Relaxed structures from a DFT study of C on In's site at the coherent twin boundary on (111) in InAs (F-43m)

They can include metastable forms and reference structures, such as a clean host or a free molecule. Learned potentials proposed many of the starting structures, and made any amorphous part.

A guest at one site (As120CIn119, charge +1), relaxed in r2SCAN:
240
Lattice="12.9594 -7.4821 0 0 14.9643 0 0 0 35.287" pbc="T T T"
In 6.497 -3.746 0.001
In 8.654 -0.01 0
In 10.787 3.736 0
In 0.005 7.498 0.001
In 4.319 7.498 0
In 8.63 7.472 0.001
In 10.839 -3.762 0.062
In 6.444 3.72 0.062
In 2.162 11.267 0.062
As 4.338 -0.009 2.636
As 2.162 3.76 2.636
As 12.945 7.472 2.636
As 10.878 -3.785 2.74
As 8.667 -0.012 2.651
As 6.405 3.697 2.74
As 10.778 3.724 2.651
As -0.001 7.511 2.651
As 4.325 7.511 2.651
As 8.616 7.471 2.651
As 6.505 11.207 2.651
As 2.162 11.312 2.74
In 8.668 -5.001 3.542
In 6.504 -1.259 3.497
In 10.827 -1.262 3.542
In 8.616 2.48 3.543
In 6.457 6.22 3.543
In 10.78 6.222 3.497
In 2.162 6.261 3.497
In 0.004 10.006 3.542
In 4.321 10.006 3.543
In 2.163 -1.12 3.61
In 0.112 2.431 3.608
In 4.213 2.431 3.609
As 6.522 -1.271 6.139
As 10.759 6.212 6.139
As 2.161 6.283 6.138
As 8.737 -5.032 6.187
As 10.886 -1.307 6.187
As 8.545 2.45 6.187
As 6.395 6.174 6.187
As 0.012 10.081 6.187
As 4.312 10.081 6.187
As 2.159 -0.749 6.337
As 0.433 2.245 6.336
As 3.89 2.246 6.336
C 2.162 1.248 7.031
In 10.801 1.248 7.047
In 6.482 8.73 7.047
In 10.936 -6.301 7.079
In 8.686 -2.519 7.053
In 4.311 -2.343 7.077
In 6.347 1.181 7.078
In 0.126 4.906 7.078
In 4.196 4.907 7.079
In 8.597 4.963 7.053
In 2.162 8.781 7.053
In 0.008 12.619 7.08
As 2.16 1.248 9.17
As 4.336 -2.495 9.708
As 8.639 -2.493 9.701
As 6.488 1.234 9.709
As 10.799 1.247 9.695
As 0.007 5.002 9.709
As 4.313 5.002 9.71
As 8.641 4.989 9.701
As 12.944 4.987 9.71
As 2.16 8.728 9.702
As 6.48 8.729 9.695
As 10.791 8.716 9.709
In 2.161 -1.202 10.43
In 0.038 2.472 10.43
In 4.28 2.471 10.43
In 8.631 -4.982 10.584
In 6.486 -1.251 10.607
In 10.79 -1.243 10.584
In 8.647 2.499 10.584
In 2.16 6.243 10.607
In 6.488 6.24 10.585
In 10.792 6.231 10.608
In 0 9.966 10.584
In 4.319 9.967 10.584
As 2.16 -1.194 13.102
As 0.046 2.468 13.103
As 4.274 2.468 13.103
As 6.484 -1.249 13.238
As 10.81 -1.248 13.219
As 8.633 2.485 13.219
As 12.955 2.504 13.219
As 2.16 6.24 13.238
As 6.469 6.234 13.22
As 10.795 6.233 13.238
As 4.324 9.987 13.219
As 8.646 9.968 13.219
In 10.838 -3.764 14.044
In 6.44 3.718 14.044
In 2.159 11.269 14.044
In 6.489 -3.745 14.112
In 0.01 0.006 14.074
In 4.309 0.006 14.074
In 8.647 -0.007 14.112
In 2.16 3.729 14.074
In 10.789 3.737 14.112
In 0.001 7.493 14.112
In 4.317 7.493 14.112
In 8.631 7.475 14.112
As 10.819 -3.753 16.699
As 0.005 0.003 16.719
As 4.313 0.003 16.72
As 2.159 3.734 16.72
As 6.459 3.73 16.699
As 2.159 11.246 16.699
As 6.483 -3.743 16.75
As 8.642 -0.003 16.75
As 10.795 3.739 16.75
As 0 7.486 16.751
As 4.318 7.487 16.75
As 8.635 7.48 16.751
In 10.804 -6.236 17.616
In 4.317 -2.489 17.616
In 8.658 -2.505 17.611
In 2.159 1.247 17.623
In 6.473 1.246 17.616
In 10.798 1.247 17.638
In 0.003 4.983 17.616
In 4.315 4.983 17.616
In 8.619 4.977 17.611
In 6.478 8.729 17.638
In 2.159 8.751 17.611
In 0.001 12.476 17.616
As 10.801 -6.235 20.263
As 4.317 -2.492 20.263
As 8.647 -2.499 20.259
As 2.159 1.247 20.267
As 6.475 1.247 20.263
As 10.798 1.247 20.28
As 0 4.985 20.263
As 4.317 4.985 20.263
As 8.629 4.983 20.26
As 2.159 8.739 20.26
As 6.478 8.729 20.28
As 0 12.473 20.263
In 6.483 -1.25 21.142
In 2.158 6.24 21.142
In 10.793 6.232 21.142
In 8.642 -4.99 21.155
In 10.801 -1.25 21.155
In 2.158 -1.246 21.155
In 0 2.493 21.155
In 4.317 2.493 21.155
In 8.634 2.492 21.155
In 6.475 6.232 21.155
In -0.001 9.98 21.155
In 4.317 9.98 21.155
As 8.64 -4.99 23.801
As 2.159 -1.246 23.802
As 6.48 -1.249 23.792
As 10.8 -1.248 23.801
As 0 2.493 23.802
As 4.317 2.493 23.802
As 8.637 2.493 23.801
As 12.958 2.495 23.801
As 2.159 6.236 23.792
As 6.477 6.234 23.801
As 10.797 6.234 23.792
As 4.319 9.977 23.801
In 6.479 -3.74 24.689
In 10.799 -3.743 24.689
In 4.322 -0.003 24.691
In 8.637 -0.003 24.689
In 2.158 3.744 24.691
In 6.477 3.74 24.689
In 10.797 3.742 24.689
In 0 7.481 24.689
In 4.316 7.481 24.689
In 8.639 7.479 24.689
In 12.954 7.479 24.691
In 2.158 11.224 24.689
As 6.48 -3.74 27.348
As 10.8 -3.742 27.346
As 8.638 -0.001 27.348
As 6.479 3.74 27.346
As 10.8 3.742 27.348
As 0.001 7.481 27.348
As 4.318 7.481 27.348
As 8.641 7.481 27.348
As 2.16 11.224 27.346
As 4.324 -0.003 27.352
As 2.16 3.745 27.352
As 12.955 7.479 27.352
In 8.641 -4.987 28.227
In 2.16 -1.247 28.228
In 6.484 -1.249 28.242
In 10.8 -1.248 28.227
In 0 2.494 28.228
In 4.32 2.494 28.228
In 8.64 2.495 28.227
In 2.16 6.239 28.242
In 6.481 6.234 28.227
In 10.796 6.233 28.242
In 0.001 9.976 28.227
In 4.319 9.976 28.227
As 8.642 -4.988 30.877
As 12.958 -4.987 30.879
As 6.489 -1.252 30.897
As 10.801 -1.248 30.877
As 4.323 2.495 30.879
As 8.639 2.494 30.877
As 2.161 6.245 30.897
As 6.48 6.234 30.877
As 10.792 6.23 30.897
As 0.002 9.977 30.877
As 4.32 9.977 30.877
As 2.161 13.714 30.88
In 2.161 1.247 31.749
In 10.799 -6.234 31.763
In 8.654 -2.502 31.779
In 6.483 1.248 31.763
In 10.801 1.247 31.751
In -0.001 4.989 31.763
In 4.323 4.989 31.763
In 8.627 4.98 31.779
In 2.161 8.745 31.779
In 6.481 8.729 31.751
In 0.001 12.468 31.763
In 4.321 12.468 31.763
As 4.328 -2.499 34.418
As 8.675 -2.514 34.439
As 2.161 1.247 34.401
As 6.489 1.244 34.418
As 10.801 1.247 34.4
As 0 4.996 34.418
As 4.323 4.996 34.418
As 8.607 4.968 34.439
As 12.954 4.983 34.418
As 6.481 8.729 34.4
As 10.793 8.726 34.418
As 2.162 8.769 34.439
In 0.001 -0.001 35.267
In 4.323 -0.001 35.267
In 2.162 3.743 35.267

A guest at one site (As120CIn119, charge +1), relaxed in r2SCAN:
240
Lattice="12.9594 -7.4821 0 0 14.9643 0 0 0 35.287" pbc="T T T"
In 6.484 -3.733 0.019
In 10.806 -3.747 0.019
In 0.002 0.001 0.002
In 8.64 0.001 0.002
In 10.795 3.735 0.019
In 0.01 7.481 0.019
In 4.321 7.481 0.002
In 8.633 7.481 0.019
In 2.159 11.232 0.019
As 4.321 -0.017 2.631
As 2.145 3.752 2.631
As 6.498 3.752 2.63
As 12.958 -7.482 2.657
As 10.815 -3.752 2.678
As 6.485 -3.721 2.677
As 8.644 0 2.657
As 10.787 3.73 2.677
As 0.019 7.478 2.677
As 4.321 7.487 2.657
As 8.623 7.478 2.677
As 2.158 11.243 2.678
In 4.322 2.496 3.406
In 8.641 -4.986 3.547
In 10.807 -1.248 3.531
In 10.796 6.234 3.531
In 0.002 9.978 3.547
In 4.322 9.984 3.531
In 2.159 -1.22 3.564
In 6.484 -1.22 3.563
In 0.022 2.481 3.564
In 8.621 2.481 3.563
In 2.185 6.227 3.564
In 6.458 6.227 3.564
As 4.322 2.496 6.048
As 8.641 -4.986 6.201
As 2.168 -1.196 6.231
As 6.475 -1.196 6.23
As 10.798 -1.243 6.179
As 0.047 2.477 6.231
As 8.596 2.477 6.23
As 2.201 6.208 6.23
As 6.442 6.208 6.23
As 10.804 6.239 6.179
As 0.001 9.979 6.201
As 4.321 9.975 6.179
In 4.322 -2.493 7.047
In 0.001 4.992 7.047
In 8.643 4.991 7.047
In 10.816 -6.232 7.07
In 8.634 -2.479 7.07
In 2.267 1.311 7.137
In 6.376 1.31 7.137
In 10.787 1.25 7.07
In 4.322 4.869 7.137
In 2.168 8.719 7.07
In 6.475 8.719 7.07
In 0.01 12.485 7.07
As 10.894 -6.197 9.723
As 12.923 -2.47 9.701
As 8.563 -2.43 9.723
As 10.706 1.285 9.723
As 8.678 5.012 9.701
As 2.175 8.633 9.723
As 6.464 8.632 9.723
As 4.321 12.43 9.701
As 0.079 12.536 9.723
As 2.592 1.498 9.875
As 6.048 1.498 9.874
As 4.32 4.492 9.874
In 8.639 -4.987 10.573
In 2.271 -1.158 10.609
In 6.37 -1.158 10.609
In 10.758 -1.221 10.595
In 0.131 2.549 10.609
C 4.319 2.495 10.578
In 8.508 2.548 10.609
In 2.181 6.098 10.609
In 6.459 6.096 10.609
In 10.842 6.261 10.595
In 4.32 9.93 10.595
In -0.001 9.978 10.573
As 4.32 2.495 12.69
As 8.64 -4.987 13.213
As 12.951 -4.998 13.231
As 6.493 -1.248 13.231
As 10.799 -1.245 13.23
As 8.648 2.485 13.231
As 2.165 6.249 13.23
As 6.475 6.249 13.23
As 10.8 6.237 13.23
As 0 9.977 13.213
As 4.32 9.976 13.23
As 2.147 13.717 13.231
In 4.32 0.045 13.955
In 2.197 3.72 13.954
In 6.442 3.72 13.954
In 10.791 -3.737 14.108
In 8.646 -0.003 14.124
In 12.952 0.007 14.108
In 10.808 3.745 14.108
In 4.319 7.491 14.124
In 8.646 7.489 14.108
In 12.952 7.479 14.124
In 2.158 11.215 14.108
In 6.481 11.215 14.108
As 4.319 0.054 16.629
As 2.207 3.713 16.628
As 6.432 3.713 16.628
As 6.484 -3.733 16.744
As 10.804 -3.75 16.744
As 10.793 3.732 16.744
As 0.009 7.481 16.744
As 8.629 7.481 16.744
As 2.155 11.232 16.744
As 8.64 -0.001 16.757
As 4.319 7.483 16.757
As 12.958 7.481 16.758
In 8.648 -2.496 17.635
In 4.319 -2.449 17.567
In 10.804 1.239 17.635
In 2.17 1.253 17.602
In 6.468 1.253 17.602
In 0.039 4.964 17.567
In 4.319 4.974 17.602
In 8.599 4.964 17.567
In 12.949 4.986 17.635
In 2.162 8.737 17.635
In 6.475 8.737 17.635
In 10.792 8.721 17.635
As 4.319 -2.473 20.223
As 2.165 1.249 20.247
As 6.472 1.249 20.247
As 0.019 4.975 20.223
As 4.319 4.979 20.247
As 8.619 4.975 20.223
As 8.642 -2.497 20.274
As 10.801 1.242 20.274
As 12.954 4.985 20.274
As 2.16 8.731 20.274
As 6.477 8.731 20.274
As 10.795 8.725 20.274
In 10.817 -1.26 21.135
In 2.16 -1.244 21.141
In 6.476 -1.244 21.142
In 0.004 2.491 21.141
In 8.633 2.491 21.142
In 2.162 6.228 21.141
In 6.475 6.229 21.141
In 10.779 6.222 21.135
In 4.318 9.996 21.135
In 4.318 2.492 21.15
In 12.958 2.492 21.16
In 8.638 9.974 21.16
As 10.807 -1.255 23.783
As 2.16 -1.248 23.787
As 6.477 -1.248 23.787
As 0.001 2.492 23.787
As 4.318 2.491 23.794
As 8.636 2.492 23.787
As 12.958 2.491 23.802
As 2.159 6.23 23.787
As 6.477 6.23 23.787
As 10.79 6.228 23.783
As 4.318 9.983 23.783
As 8.638 9.974 23.802
In 6.477 -3.741 24.685
In 10.801 -3.745 24.685
In 4.318 -0.003 24.686
In 8.642 -0.005 24.672
In 2.158 3.738 24.686
In 6.478 3.738 24.686
In 10.795 3.737 24.685
In 0.001 7.477 24.685
In 4.318 7.484 24.672
In 8.635 7.477 24.685
In 12.953 7.477 24.672
In 2.159 11.224 24.685
As 10.799 -3.743 27.341
As 4.319 -0.004 27.342
As 8.64 -0.002 27.331
As 2.158 3.74 27.342
As 6.48 3.74 27.342
As 10.798 3.739 27.341
As -0.001 7.479 27.341
As 4.319 7.481 27.331
As 8.639 7.479 27.341
As 2.16 11.221 27.341
As 6.478 11.221 27.341
As -0.001 14.962 27.331
In 12.958 -4.992 28.224
In 6.482 -1.249 28.224
In 10.797 -1.248 28.224
In 4.32 2.492 28.223
In 8.641 2.49 28.224
In 2.161 6.236 28.224
In 6.478 6.236 28.224
In 10.801 6.234 28.224
In 0 9.974 28.225
In 4.32 9.972 28.224
In 8.639 9.974 28.225
In 2.157 13.715 28.224
As 8.64 -4.989 30.876
As 12.956 -4.99 30.874
As 6.482 -1.25 30.874
As 10.795 -1.246 30.873
As 4.32 2.493 30.872
As 8.642 2.492 30.874
As 2.159 6.237 30.874
As 6.48 6.237 30.874
As 10.804 6.237 30.873
As 0 9.975 30.876
As 4.32 9.97 30.873
As 2.158 13.714 30.874
In 12.955 -2.493 31.75
In 8.644 4.99 31.749
In 4.32 12.464 31.75
In 8.641 -2.497 31.764
In 2.159 1.245 31.752
In 6.481 1.245 31.752
In 10.802 1.246 31.764
In 4.32 4.988 31.752
In 2.159 8.73 31.764
In 6.481 8.73 31.764
In 10.798 8.728 31.764
In -0.001 12.467 31.764
As 8.646 -2.497 34.419
As 12.951 -2.488 34.402
As 2.16 1.247 34.403
As 6.481 1.247 34.403
As 10.806 1.244 34.418
As 4.321 4.989 34.403
As 8.65 4.994 34.401
As 12.955 4.985 34.419
As 2.161 8.736 34.419
As 6.48 8.736 34.418
As 10.795 8.726 34.419
As 4.321 12.459 34.402
In 4.321 -0.011 35.267
In 2.151 3.747 35.267
In 6.491 3.748 35.267

A guest at one site (As120CIn119, charge +1), relaxed in r2SCAN:
240
Lattice="12.9594 -7.4821 0 0 14.9643 0 0 0 35.287" pbc="T T T"
In 10.827 -3.757 0.013
In 6.483 -3.715 0.013
In 10.778 3.725 0.013
In 0.028 7.466 0.013
In 8.618 7.466 0.013
In 2.163 11.25 0.013
In 4.323 0.127 0.085
In 2.275 3.675 0.085
In 6.372 3.675 0.086
As 8.674 -0.021 2.625
As 4.322 7.516 2.625
As 12.93 7.461 2.625
As 10.892 -3.785 2.657
As 6.474 -3.646 2.657
As 10.713 3.697 2.657
As 0.083 7.424 2.657
As 8.561 7.423 2.657
As 2.172 11.32 2.657
As 4.322 0.493 2.818
As 2.592 3.491 2.818
As 6.053 3.491 2.818
In 8.644 -4.99 3.519
In 10.844 -1.272 3.514
In 2.185 -1.109 3.545
In 6.461 -1.11 3.545
In 0.136 2.44 3.545
In 8.51 2.441 3.545
C 4.323 2.492 3.528
In 2.273 6.145 3.545
In 6.372 6.144 3.545
In 10.761 6.209 3.514
In 0.003 9.975 3.519
In 4.323 10.022 3.514
As 4.321 2.493 5.64
As 8.641 -4.989 6.159
As 12.95 -4.983 6.166
As 6.482 -1.261 6.165
As 10.803 -1.249 6.151
As 8.653 2.499 6.165
As 2.151 6.241 6.165
As 6.493 6.241 6.166
As 10.799 6.233 6.151
As 0.002 9.975 6.159
As 4.322 9.977 6.151
As 2.161 13.703 6.166
In 2.196 1.266 6.9
In 6.447 1.266 6.899
In 4.322 4.947 6.9
In 8.656 -2.497 7.052
In 12.954 -2.491 7.053
In 10.811 1.235 7.052
In 8.649 4.991 7.054
In 12.947 4.984 7.052
In 2.167 8.742 7.052
In 6.477 8.742 7.052
In 10.792 8.717 7.052
In 4.322 12.461 7.053
As 2.203 1.272 9.584
As 6.437 1.272 9.583
As 4.32 4.938 9.584
As 10.804 -6.233 9.697
As 8.636 -2.49 9.696
As 12.955 -2.491 9.694
As 10.795 1.249 9.696
As 8.644 4.991 9.694
As 2.161 8.725 9.696
As 6.479 8.725 9.696
As 0.004 12.474 9.697
As 4.32 12.465 9.693
In 2.167 -1.215 10.534
In 6.472 -1.215 10.534
In 0.031 2.485 10.534
In 8.608 2.485 10.534
In 2.183 6.213 10.534
In 6.456 6.213 10.534
In 8.639 -4.988 10.582
In 10.796 -1.245 10.584
In 4.32 2.494 10.583
In 10.803 6.237 10.584
In 0 9.976 10.582
In 4.319 9.972 10.584
As 8.639 -4.986 13.219
As 2.158 -1.23 13.185
As 6.479 -1.23 13.184
As 10.801 -1.247 13.221
As 0.012 2.488 13.185
As 4.319 2.496 13.216
As 8.626 2.488 13.184
As 2.172 6.23 13.185
As 6.465 6.23 13.185
As 10.796 6.235 13.221
As -0.001 9.978 13.219
As 4.319 9.98 13.221
In 6.479 -3.724 14.087
In 10.811 -3.748 14.087
In 0.001 0.003 14.097
In 4.318 -0.002 14.093
In 8.636 0.003 14.097
In 2.156 3.744 14.094
In 6.481 3.744 14.094
In 10.785 3.734 14.087
In 0.012 7.477 14.087
In 4.318 7.481 14.097
In 8.625 7.477 14.087
In 2.158 11.24 14.087
As 12.957 -7.48 16.741
As 6.477 -3.733 16.735
As 10.803 -3.742 16.735
As 4.318 0.002 16.739
As 8.637 0.002 16.741
As 2.158 3.743 16.739
As 6.478 3.743 16.739
As 10.792 3.74 16.735
As 0.003 7.481 16.735
As 4.318 7.484 16.741
As 8.632 7.481 16.735
As 2.158 11.232 16.735
In 4.317 -2.49 17.63
In 8.641 -2.494 17.622
In 2.158 1.249 17.626
In 6.477 1.249 17.626
In 10.801 1.247 17.622
In -0.001 4.989 17.63
In 4.317 4.99 17.626
In 8.635 4.989 17.63
In 12.953 4.988 17.622
In 2.157 8.735 17.622
In 6.477 8.735 17.622
In 10.794 8.729 17.622
As 10.796 -6.234 20.271
As 4.317 -2.491 20.278
As 8.639 -2.493 20.271
As 2.158 1.249 20.274
As 6.477 1.249 20.274
As 10.799 1.248 20.271
As -0.001 4.989 20.278
As 4.317 4.989 20.274
As 8.636 4.989 20.278
As 12.956 4.989 20.271
As 2.157 8.733 20.271
As 6.477 8.733 20.271
In 8.637 -4.987 21.159
In 12.956 -4.989 21.159
In 2.154 -1.245 21.159
In 6.48 -1.245 21.159
In 10.796 -1.245 21.157
In 4.317 2.496 21.161
In 8.638 2.493 21.159
In 12.957 2.496 21.159
In 2.159 6.239 21.159
In 6.475 6.239 21.159
In 10.797 6.237 21.157
In 4.317 9.977 21.157
As 8.638 -4.987 23.808
As 12.957 -4.992 23.809
As 2.154 -1.244 23.809
As 6.482 -1.244 23.809
As 10.797 -1.246 23.806
As 4.318 2.495 23.81
As 8.638 2.491 23.809
As 12.958 2.495 23.808
As 2.162 6.238 23.809
As 6.474 6.238 23.809
As 10.798 6.236 23.806
As 4.318 9.976 23.806
In 6.476 -3.74 24.693
In 10.799 -3.74 24.693
In 4.318 -0.002 24.693
In 8.641 -0.002 24.708
In 12.957 -0.001 24.693
In 2.156 3.743 24.693
In 6.479 3.743 24.693
In 10.796 3.742 24.693
In 4.318 7.487 24.708
In 8.637 7.481 24.693
In 12.954 7.48 24.708
In 2.159 11.225 24.693
As 6.479 -3.74 27.353
As 10.801 -3.741 27.353
As 4.32 -0.003 27.354
As 8.649 -0.005 27.373
As 2.158 3.742 27.354
As 6.482 3.742 27.354
As 10.799 3.741 27.353
As 0.001 7.481 27.353
As 4.32 7.493 27.373
As 8.639 7.481 27.353
As 12.95 7.477 27.373
As 2.161 11.224 27.353
In 8.64 -4.988 28.228
In 12.958 -4.987 28.238
In 6.48 -1.249 28.238
In 4.32 2.494 28.224
In 8.642 2.496 28.238
In 2.158 6.236 28.238
In 6.483 6.236 28.238
In 0.001 9.976 28.228
In 2.161 13.715 28.238
In 10.814 -1.255 28.254
In 10.786 6.227 28.255
In 4.32 9.992 28.254
As 8.641 -4.989 30.876
As 12.954 -4.992 30.892
As 6.488 -1.253 30.892
As 10.836 -1.268 30.914
As 4.321 2.493 30.875
As 8.648 2.49 30.892
As 2.16 6.242 30.892
As 6.482 6.242 30.892
As 10.766 6.214 30.914
As 0.002 9.975 30.876
As 4.321 10.015 30.914
As 2.155 13.711 30.892
In 2.16 1.245 31.742
In 6.483 1.245 31.742
In 4.322 4.988 31.742
In 4.322 -2.451 31.825
In 8.656 -2.499 31.761
In 10.812 1.235 31.761
In 0.04 4.965 31.825
In 8.603 4.965 31.825
In 12.946 4.983 31.761
In 2.166 8.743 31.761
In 6.477 8.743 31.761
In 10.791 8.717 31.762
As 8.665 -2.509 34.412
As 2.146 1.236 34.398
As 6.499 1.236 34.398
As 10.825 1.232 34.412
As 4.323 5.005 34.398
As 12.94 4.973 34.412
As 10.779 8.714 34.412
As 2.162 8.754 34.412
As 6.483 8.754 34.412
As 4.323 -2.406 34.503
As 0.081 4.941 34.503
As 8.565 4.941 34.503
In 8.663 -0.013 35.268
In 4.323 7.504 35.268
In 12.942 7.468 35.268

A guest at one site (As120CIn119, charge +1), relaxed in r2SCAN:
240
Lattice="12.9594 -7.4821 0 0 14.9643 0 0 0 35.287" pbc="T T T"
In 6.479 -3.74 -0.003
In 8.64 0 0.016
In 6.481 3.742 -0.003
In 0.001 7.481 -0.003
In 4.32 7.482 0.016
As 6.478 -3.739 2.65
As 10.797 -3.739 2.643
As 0.001 0.001 2.641
As 4.323 0.003 2.643
As 2.164 3.743 2.643
As 6.483 3.743 2.65
As 10.801 3.738 2.643
As 0.001 7.48 2.65
As 8.637 7.485 2.643
As 2.16 11.22 2.643
As 8.64 0.001 2.674
As 4.32 7.483 2.674
In 8.639 -4.986 3.527
In 10.807 -1.252 3.543
In 2.164 -1.248 3.511
In 6.473 -1.249 3.543
In 0.001 2.498 3.511
In 4.322 2.496 3.527
In 8.642 2.503 3.543
In 2.154 6.23 3.543
In 6.489 6.233 3.543
In 10.798 6.234 3.511
In 0.001 9.975 3.527
In 4.319 9.986 3.543
As 8.636 -4.985 6.179
As 10.814 -1.263 6.2
As 2.157 -1.244 6.164
As 6.459 -1.25 6.2
As 0.001 2.49 6.164
As 4.325 2.497 6.179
As 8.648 2.516 6.2
As 2.147 6.219 6.2
As 6.503 6.232 6.2
As 10.804 6.238 6.164
As 0.001 9.972 6.179
As 4.313 9.998 6.2
In 10.803 -6.235 7.038
In 2.159 1.247 7.038
In 0.001 12.474 7.038
In 4.288 -2.474 7.121
In 8.632 -2.488 7.061
In 10.801 1.238 7.061
In 6.49 1.253 7.061
In 0.001 4.951 7.121
In 4.33 4.994 7.061
In 8.674 5.008 7.121
In 2.161 8.72 7.061
In 6.472 8.735 7.061
As 10.782 -6.225 9.702
As 8.616 -2.482 9.72
As 10.802 1.221 9.72
As 2.178 1.258 9.702
As 6.502 1.262 9.72
As 4.344 5.001 9.72
As 2.158 8.703 9.72
As 6.458 8.745 9.72
As 0 12.45 9.702
As 4.241 -2.448 9.808
As 0 4.897 9.808
As 8.719 5.034 9.808
In 8.619 -4.976 10.577
In 10.8 -1.276 10.605
In 6.454 -1.232 10.605
In 4.34 2.506 10.577
In 8.665 2.509 10.605
In 2.16 6.206 10.605
In 6.505 6.25 10.605
In 0 9.953 10.577
In 4.294 9.991 10.605
In 2.047 -1.182 10.675
In 0 2.364 10.675
In 10.912 6.3 10.676
As 8.608 -4.969 13.221
As 10.809 -1.344 13.248
As 6.389 -1.206 13.249
As 4.352 2.513 13.221
As 8.72 2.552 13.249
As 2.15 6.136 13.248
As 6.57 6.276 13.249
As 0.001 9.94 13.221
As 4.24 10.034 13.249
As 1.731 -0.999 13.405
As 0.001 2 13.405
As 11.228 6.482 13.406
In 10.822 -3.88 14.137
In 6.438 -3.717 14.11
C -0.001 0 14.11
In 8.639 0 14.106
In 4.187 0.05 14.138
In 2.137 3.602 14.138
In 6.521 3.765 14.11
In 10.909 3.829 14.138
In -0.001 7.434 14.11
In 4.319 7.481 14.106
In 8.771 7.533 14.137
In 2.051 11.313 14.137
As -0.001 -0.001 16.222
As 6.479 -3.741 16.749
As 8.639 0 16.745
As 6.48 3.741 16.749
As 0 7.482 16.749
As 4.319 7.482 16.745
As 10.803 -3.729 16.759
As 4.328 -0.01 16.76
As 10.786 3.738 16.76
As 2.156 3.753 16.76
As 8.63 7.472 16.759
As 2.172 11.22 16.759
In 10.836 -6.257 17.484
In 2.121 1.225 17.484
In 0 12.512 17.485
In 4.328 -2.5 17.649
In 8.63 -2.49 17.636
In 10.799 1.236 17.636
In 6.488 1.252 17.636
In -0.001 4.998 17.648
In 4.328 4.992 17.637
In 8.63 4.983 17.649
In 2.159 8.718 17.636
In 6.47 8.734 17.636
As 10.845 -6.263 20.158
As 2.113 1.219 20.157
As -0.001 12.523 20.158
As 4.32 -2.496 20.282
As 8.648 -2.496 20.272
As 6.473 1.239 20.272
As 10.795 1.255 20.272
As -0.001 4.989 20.282
As 4.31 4.986 20.272
As 8.637 4.986 20.282
As 2.162 8.737 20.272
As 6.485 8.721 20.272
In 2.149 -1.242 21.128
In -0.001 2.481 21.128
In 4.279 2.47 21.097
In 10.808 6.24 21.128
In -0.001 10.021 21.097
In 8.678 9.952 21.097
In 6.484 -1.255 21.161
In 10.802 -1.24 21.161
In 8.63 2.492 21.161
In 2.155 6.242 21.161
In 6.473 6.227 21.161
In 4.327 9.974 21.161
As 6.481 -1.251 23.799
As 10.799 -1.245 23.798
As -0.001 2.486 23.772
As 4.299 2.482 23.752
As 8.635 2.492 23.799
As 2.158 6.237 23.798
As 6.476 6.232 23.799
As 10.804 6.237 23.772
As -0.001 9.998 23.752
As 4.322 9.974 23.799
As 8.658 9.964 23.752
As 2.153 13.719 23.772
In 10.802 -3.747 24.674
In 4.313 -0.002 24.674
In 8.638 -0.001 24.689
In 12.958 0.019 24.666
In 2.154 3.735 24.674
In 6.46 3.729 24.666
In 10.8 3.745 24.674
In 4.318 7.481 24.689
In 8.644 7.48 24.674
In 12.958 7.481 24.68
In 2.156 11.227 24.674
In 6.496 11.211 24.666
As 6.487 -3.746 27.324
As 10.8 -3.743 27.329
As -0.001 -0.001 27.332
As 4.318 -0.001 27.329
As 8.639 -0.001 27.34
As 2.159 3.739 27.329
As 6.472 3.736 27.324
As 10.8 3.742 27.329
As -0.001 7.49 27.324
As 4.319 7.481 27.34
As 8.641 7.481 27.329
As 2.159 11.224 27.329
In 8.642 -4.99 28.222
In 6.478 -1.251 28.214
In 2.16 -1.248 28.218
In 10.803 -1.247 28.214
In 0 2.494 28.218
In 4.317 2.492 28.222
In 8.637 2.496 28.214
In 2.156 6.235 28.214
In 6.481 6.231 28.214
In 10.799 6.234 28.218
In 0 9.979 28.222
In 4.322 9.978 28.214
As 8.638 -4.988 30.869
As 2.16 -1.248 30.864
As 6.478 -1.248 30.862
As 10.8 -1.249 30.862
As 0 2.494 30.864
As 4.321 2.494 30.869
As 8.64 2.495 30.862
As 2.158 6.233 30.862
As 6.481 6.234 30.862
As 10.799 6.235 30.864
As 0 9.974 30.869
As 4.319 9.977 30.862
In 10.799 -6.235 31.749
In 4.32 -2.494 31.75
In 2.16 1.247 31.749
In 0 4.988 31.75
In 8.64 4.988 31.75
In 0 12.47 31.749
In 8.639 -2.491 31.75
In 6.483 1.246 31.75
In 10.797 1.244 31.75
In 4.321 4.991 31.75
In 2.162 8.727 31.75
In 6.477 8.728 31.75
As 10.799 -6.235 34.398
As 4.32 -2.494 34.399
As 8.637 -2.49 34.402
As 2.161 1.248 34.398
As 6.485 1.247 34.402
As 10.797 1.243 34.402
As 0 4.988 34.399
As 4.322 4.992 34.402
As 8.64 4.988 34.399
As 2.163 8.725 34.402
As 6.475 8.729 34.402
As 0 12.469 34.398
In 10.798 -3.739 35.279
In 0.001 0 35.277
In 4.323 0.001 35.279
In 2.163 3.743 35.279
In 10.8 3.739 35.279
In 8.638 7.484 35.279
In 2.161 11.221 35.279
